Relaxed crystal structures

MnVO3 (P-1), relaxed in r2SCAN+U:
{"group": "P-1", "cell": {"a": 5.01, "b": 5.125, "c": 5.531, "alpha": 62.43, "beta": 89.88, "gamma": 61.48}, "sites": [["Mn", "2i", 0.1483, 0.2187, 0.4171], ["V", "2i", 0.3523, 0.7911, 0.0464], ["O", "2i", 0.077, 0.7167, 0.228], ["O", "2i", 0.2804, 0.6648, 0.7716], ["O", "2i", 0.4719, 0.98, 0.2341]]}

MnVO3 (Cc), relaxed in r2SCAN+U:
{"group": "Cc", "cell": {"a": 8.906, "b": 5.178, "c": 5.351, "beta": 122.88}, "sites": [["Mn", "4a", 0, 0.2448, 0], ["V", "4a", 0.2196, 0.2469, 0.6626], ["O", "4a", 0.1529, 0.439, 0.8608], ["O", "4a", 0.2606, 0.0716, 0.3679], ["O", "4a", 0.4644, 0.3603, 0.8673]]}

NiVO3 (P-1), relaxed in r2SCAN+U:
{"group": "P-1", "cell": {"a": 4.899, "b": 4.988, "c": 5.363, "alpha": 62.62, "beta": 64.55, "gamma": 61.36}, "sites": [["Ni", "2i", 0.1527, 0.1489, 0.0509], ["V", "2i", 0.3584, 0.3389, 0.4417], ["O", "2i", 0.0725, 0.4423, 0.263], ["O", "2i", 0.2641, 0.9367, 0.7356], ["O", "2i", 0.4603, 0.7285, 0.2595]]}

V3O5 (Cc), relaxed in r2SCAN+U:
{"group": "Cc", "cell": {"a": 10.015, "b": 5.102, "c": 6.954, "beta": 112}, "sites": [["V", "4a", 0.136, 0.5048, 0.226], ["V", "4a", 0.8747, 0.4989, 0.2825], ["V", "4a", 0.0079, 0.0065, -0.0003], ["O", "4a", 0.0859, 0.3479, 0.4462], ["O", "4a", 0.9249, 0.349, 0.0602], ["O", "4a", 0.3053, 0.646, 0.3365], ["O", "4a", 0.691, 0.6615, 0.1628], ["O", "4a", 0.0051, 0.8053, 0.246]]}

CrVO4 (I41md), relaxed in r2SCAN+U:
{"group": "I4_1md", "cell": {"a": 6.391, "c": 5.749}, "sites": [["Cr", "4a", 0, 0, 0], ["V", "4a", 0, 0, 0.5096], ["O", "8b", 0, 0.3037, 0.9846], ["O", "8b", 0, 0.3071, 0.5115]]}

MnVO4 (I41md), relaxed in r2SCAN+U:
{"group": "I4_1md", "cell": {"a": 6.27, "c": 5.844}, "sites": [["Mn", "4a", 0, 0, 0], ["V", "4a", 0, 0, 0.5016], ["O", "8b", 0, 0.3063, 0.9998], ["O", "8b", 0, 0.3012, 0.4918]]}

Mn2VO6 (P42/mnm), relaxed in r2SCAN+U:
{"group": "P4_2/mnm", "cell": {"a": 4.431, "c": 8.704}, "sites": [["V", "2a", 0, 0, 0], ["Mn", "4e", 0, 0, 0.3331], ["O", "4f", 0.305, 0.305, 0], ["O", "8j", 0.3051, 0.3051, 0.3328]]}

Cr2VO5 (Cc), relaxed in r2SCAN+U:
{"group": "Cc", "cell": {"a": 9.819, "b": 5.012, "c": 7.013, "beta": 111.71}, "sites": [["V", "4a", 0.137, 0.4943, 0.226], ["Cr", "4a", 0.8803, 0.4994, 0.2918], ["Cr", "4a", 0.004, 0.0004, 0.0069], ["O", "4a", 0.0876, 0.3478, 0.4518], ["O", "4a", 0.9221, 0.3373, 0.0601], ["O", "4a", 0.3123, 0.6558, 0.3474], ["O", "4a", 0.6928, 0.6665, 0.1659], ["O", "4a", 0.0064, 0.8011, 0.2585]]}

CrVO3 (R-3), relaxed in r2SCAN+U:
{"group": "R-3", "cell": {"a": 4.99, "c": 13.813}, "sites": [["V", "6c", 0, 0, 0.3504], ["Cr", "6c", 0, 0, 0.153], ["O", "18f", 0.3065, 0.001, 0.2489]]}

Mn2VO5 (Cc), relaxed in r2SCAN+U:
{"group": "Cc", "cell": {"a": 9.821, "b": 5.255, "c": 6.917, "beta": 111.75}, "sites": [["V", "4a", 0.139, 0.5101, 0.226], ["Mn", "4a", 0.8746, 0.498, 0.2888], ["Mn", "4a", 0.0134, 0.013, -0.0004], ["O", "4a", 0.0828, 0.3624, 0.4388], ["O", "4a", 0.9144, 0.3592, 0.0556], ["O", "4a", 0.3145, 0.6236, 0.3387], ["O", "4a", 0.6921, 0.6707, 0.1559], ["O", "4a", 0.0193, 0.8103, 0.2465]]}

Mn2VO5 (C2/c), relaxed in r2SCAN+U:
{"group": "C2/c", "cell": {"a": 9.96, "b": 5.086, "c": 7.165, "beta": 113.18}, "sites": [["V", "4a", 0, 0, 0], ["Mn", "8f", 0.1286, 0.4844, 0.2189], ["O", "8f", 0.0714, 0.3302, 0.4446], ["O", "8f", 0.3129, 0.6388, 0.3507], ["O", "4e", 0, 0.8178, 0.25]]}

Mn2VO5 (P-1), relaxed in r2SCAN+U:
{"group": "P-1", "cell": {"a": 5.85, "b": 5.706, "c": 7.01, "alpha": 107.58, "beta": 108.95, "gamma": 51}, "sites": [["V", "2i", 0.627, 0.6341, 0.2333], ["Mn", "2i", 0.3416, 0.3631, 0.2513], ["Mn", "1a", 0, 0, 0], ["Mn", "1b", 0, 0, 0.5], ["O", "2i", 0.7276, 0.4466, 0.4374], ["O", "2i", 0.5956, 0.2345, 0.0373], ["O", "2i", 0.6574, 0.9238, 0.3358], ["O", "2i", -0.0243, 0.3593, 0.1356], ["O", "2i", 0.2074, 0.8121, 0.2439]]}

Mn3V3O10 (P-1), relaxed in r2SCAN+U:
{"group": "P-1", "cell": {"a": 6.375, "b": 5.769, "c": 6.899, "alpha": 104.58, "beta": 109.32, "gamma": 50.54}, "sites": [["V", "2i", 0.7135, 0.6358, 0.2451], ["Mn", "2i", 0.3764, 0.3708, 0.2575], ["Mn", "1a", 0, 0, 0], ["V", "1b", 0, 0, 0.5], ["O", "2i", 0.7048, 0.4349, 0.3955], ["O", "2i", 0.5395, 0.2323, -0.024], ["O", "2i", 0.6974, 0.9418, 0.3812], ["O", "2i", 1.0206, 0.3761, 0.1736], ["O", "2i", 0.116, 0.8338, 0.2646]]}

Mn3VO6 (R3), relaxed in r2SCAN+U:
{"group": "R3", "cell": {"a": 5.055, "c": 14.134}, "sites": [["Mn", "3a", 0, 0, 0.36], ["Mn", "3a", 0, 0, 0.6375], ["V", "3a", 0, 0, 0.1564], ["Mn", "3a", 0, 0, 0.8441], ["O", "9b", 0.3216, 0.0371, 0.2451], ["O", "9b", 0.6843, 0.9739, 0.7596]]}

Cr2VO5 (P-1), relaxed in r2SCAN+U:
{"group": "P-1", "cell": {"a": 5.53, "b": 5.524, "c": 6.962, "alpha": 108.54, "beta": 109.3, "gamma": 54.01}, "sites": [["V", "2i", 0.6392, 0.6314, 0.2186], ["Cr", "2i", 0.3758, 0.3762, 0.2845], ["Cr", "1a", 0, 0, 0], ["Cr", "1b", 0, 0, 0.5], ["O", "2i", 0.7368, 0.4222, 0.4381], ["O", "2i", 0.5703, 0.2562, 0.0465], ["O", "2i", 0.6543, 0.9625, 0.3408], ["O", "2i", 0.0213, 0.3551, 0.1577], ["O", "2i", 0.2007, 0.8034, 0.2537]]}

Cr2VO5 (P-1), relaxed in PBE+U:
{"group": "P-1", "cell": {"a": 5.592, "b": 5.581, "c": 7.038, "alpha": 108.55, "beta": 109.33, "gamma": 54.01}, "sites": [["V", "2i", 0.6393, 0.631, 0.218], ["Cr", "2i", 0.3763, 0.376, 0.2848], ["Cr", "1a", 0, 0, 0], ["Cr", "1b", 0, 0, 0.5], ["O", "2i", 0.7352, 0.4224, 0.4377], ["O", "2i", 0.5701, 0.2567, 0.046], ["O", "2i", 0.6553, 0.9608, 0.34], ["O", "2i", 0.0192, 0.3562, 0.1584], ["O", "2i", 0.2024, 0.8026, 0.2541]]}
